Relaxed structures from a DFT study of a free-standing 0.64 nm thick (110) film of IrAl (Pm-3m); 3 atomic layers, with 7.9 H atoms/nm² adsorbed in an ordered layer on the top face

They can include metastable forms, forms that only their symmetry keeps from distorting, and reference structures, such as a clean host or a free molecule. Many lattices were held, and may come from another functional.

A film (3 Al, 1 H and 3 Ir atoms), relaxed in PBEsol:
7
Lattice="2.994 0 0 0 4.2341 0 0 0 19.2" pbc="T T F"
Al 1.503 2.162 7.268
Ir 0.006 0.044 7.498
Ir 0.006 2.201 9.449
Al 1.502 0.058 9.557
H 0.003 1.576 11.014
Ir 0.004 4.203 11.651
Al 1.501 2.155 12.184

A film (3 Al, 1 H and 3 Ir atoms), relaxed in PBEsol:
7
Lattice="2.994 0 0 0 4.2341 0 0 0 19.2" pbc="T T F"
Al 1.504 1.835 7.402
Ir 0.007 3.952 7.611
Al 1.502 3.958 9.617
Ir 0.005 1.841 9.655
Al 1.501 1.85 11.779
Ir 0.003 3.98 11.75
H 1.499 3.804 12.827

A film (3 Al, 1 H and 3 Ir atoms), relaxed in PBEsol:
7
Lattice="2.994 0 0 0 4.2341 0 0 0 19.2" pbc="T T F"
Al 1.608 2.172 7.337
Ir 0.111 0.062 7.494
Al 1.608 0.041 9.529
Ir 0.11 2.172 9.539
Ir 0.111 4.202 11.596
Al 1.608 2.094 11.731
H 0.117 0.597 13.097

A film (3 Al, 1 H and 3 Ir atoms), relaxed in PBEsol:
7
Lattice="2.994 0 0 0 4.2341 0 0 0 19.2" pbc="T T F"
Al 1.537 1.883 7.29
Ir 0.04 3.993 7.449
Ir 0.04 1.88 9.493
Al 1.537 4.011 9.485
Ir 0.04 4.083 11.551
Al 1.537 1.955 11.683
H 0.04 3.416 13.037

A film (3 Al, 1 H and 3 Ir atoms), relaxed in r2SCAN:
7
Lattice="2.994 0 0 0 4.2341 0 0 0 19.2" pbc="T T F"
Al 1.537 1.884 7.303
Ir 0.04 3.992 7.437
Ir 0.04 1.881 9.49
Al 1.537 4.013 9.486
Ir 0.04 4.081 11.559
Al 1.537 1.953 11.675
H 0.04 3.416 13.039

A film (3 Al, 1 H and 3 Ir atoms), relaxed in PBEsol:
7
Lattice="2.994 0 0 0 4.2341 0 0 0 19.2" pbc="T T F"
Al 1.506 2.122 7.278
Ir 0.009 0.005 7.487
Al 1.506 0.005 9.492
Ir 0.009 2.122 9.53
Ir 0.009 0.005 11.628
Al 1.506 2.122 11.655
H 1.506 0.005 12.713

A film (3 Al, 1 H and 3 Ir atoms), relaxed in r2SCAN:
7
Lattice="2.994 0 0 0 4.2341 0 0 0 19.2" pbc="T T F"
Al 1.506 2.122 7.286
Ir 0.009 0.005 7.478
Al 1.506 0.005 9.487
Ir 0.009 2.122 9.532
Ir 0.009 0.005 11.636
Al 1.506 2.122 11.646
H 1.506 0.005 12.718
